Relaxed crystal structures

MgNi2O4 (Fd-3m), relaxed in r2SCAN:
{"group": "Fd-3m", "origin": 2, "cell": {"a": 8.205}, "sites": [["Mg", "8a", 0.125, 0.125, 0.125], ["Ni", "16d", 0.5, 0.5, 0.5], ["O", "32e", 0.2633, 0.2633, 0.2633]]}

CdNi2O4 (R-3m), relaxed in r2SCAN:
{"group": "R-3m", "cell": {"a": 5.967, "c": 14.805}, "sites": [["Cd", "6c", 0, 0, 0.367], ["Ni", "3a", 0, 0, 0], ["Ni", "9d", 0.5, 0, 0.5], ["O", "6c", 0, 0, 0.2227], ["O", "18h", 0.1395, 0.8605, 0.0824]]}

Ni2GaO4 (Imma), relaxed in r2SCAN:
{"group": "Imma", "cell": {"a": 5.761, "b": 11.826, "c": 8.12}, "sites": [["Ni", "4a", 0, 0, 0], ["Ni", "4e", 0, 0.25, 0.9831], ["Ni", "8g", 0.25, 0.1276, 0.25], ["Ga", "8h", 0, 0.1183, 0.6302], ["O", "4e", 0, 0.25, 0.2166], ["O", "4e", 0, 0.25, 0.7508], ["O", "8h", 0, 0.0088, 0.235], ["O", "16j", 0.2335, 0.1238, 0]]}

Ni2InO4 (R-3m), relaxed in HSE06:
{"group": "R-3m", "cell": {"a": 6.005, "c": 14.732}, "sites": [["Ni", "3a", 0, 0, 0], ["Ni", "9d", 0.5, 0, 0.5], ["In", "6c", 0, 0, 0.3811], ["O", "6c", 0, 0, 0.2441], ["O", "18h", 0.1467, 0.8533, 0.0953]]}

Ni2GaO4 (Pmma), relaxed in r2SCAN:
{"group": "Pmma", "cell": {"a": 5.756, "b": 8.854, "c": 8.122}, "sites": [["Ni", "2e", 0.25, 0, 0.7338], ["Ni", "4k", 0.25, 0.3337, 0.7514], ["Ni", "4g", 0, 0.1643, 0], ["Ni", "2d", 0, 0.5, 0.5], ["Ga", "4k", 0.25, 0.1753, 0.3798], ["Ga", "2f", 0.25, 0.5, 0.1137], ["O", "2e", 0.25, 0, 0.966], ["O", "2e", 0.25, 0, 0.5018], ["O", "4k", 0.25, 0.3253, 0.9842], ["O", "4k", 0.25, 0.343, 0.5175], ["O", "8l", 0.015, 0.1685, 0.7512], ["O", "4j", 0.0121, 0.5, 0.7496]]}

TlNi2O4 (Fd-3m), relaxed in r2SCAN:
{"group": "Fd-3m", "origin": 2, "cell": {"a": 8.611}, "sites": [["Tl", "8a", 0.125, 0.125, 0.125], ["Ni", "16d", 0.5, 0.5, 0.5], ["O", "32e", 0.2692, 0.2692, 0.2692]]}
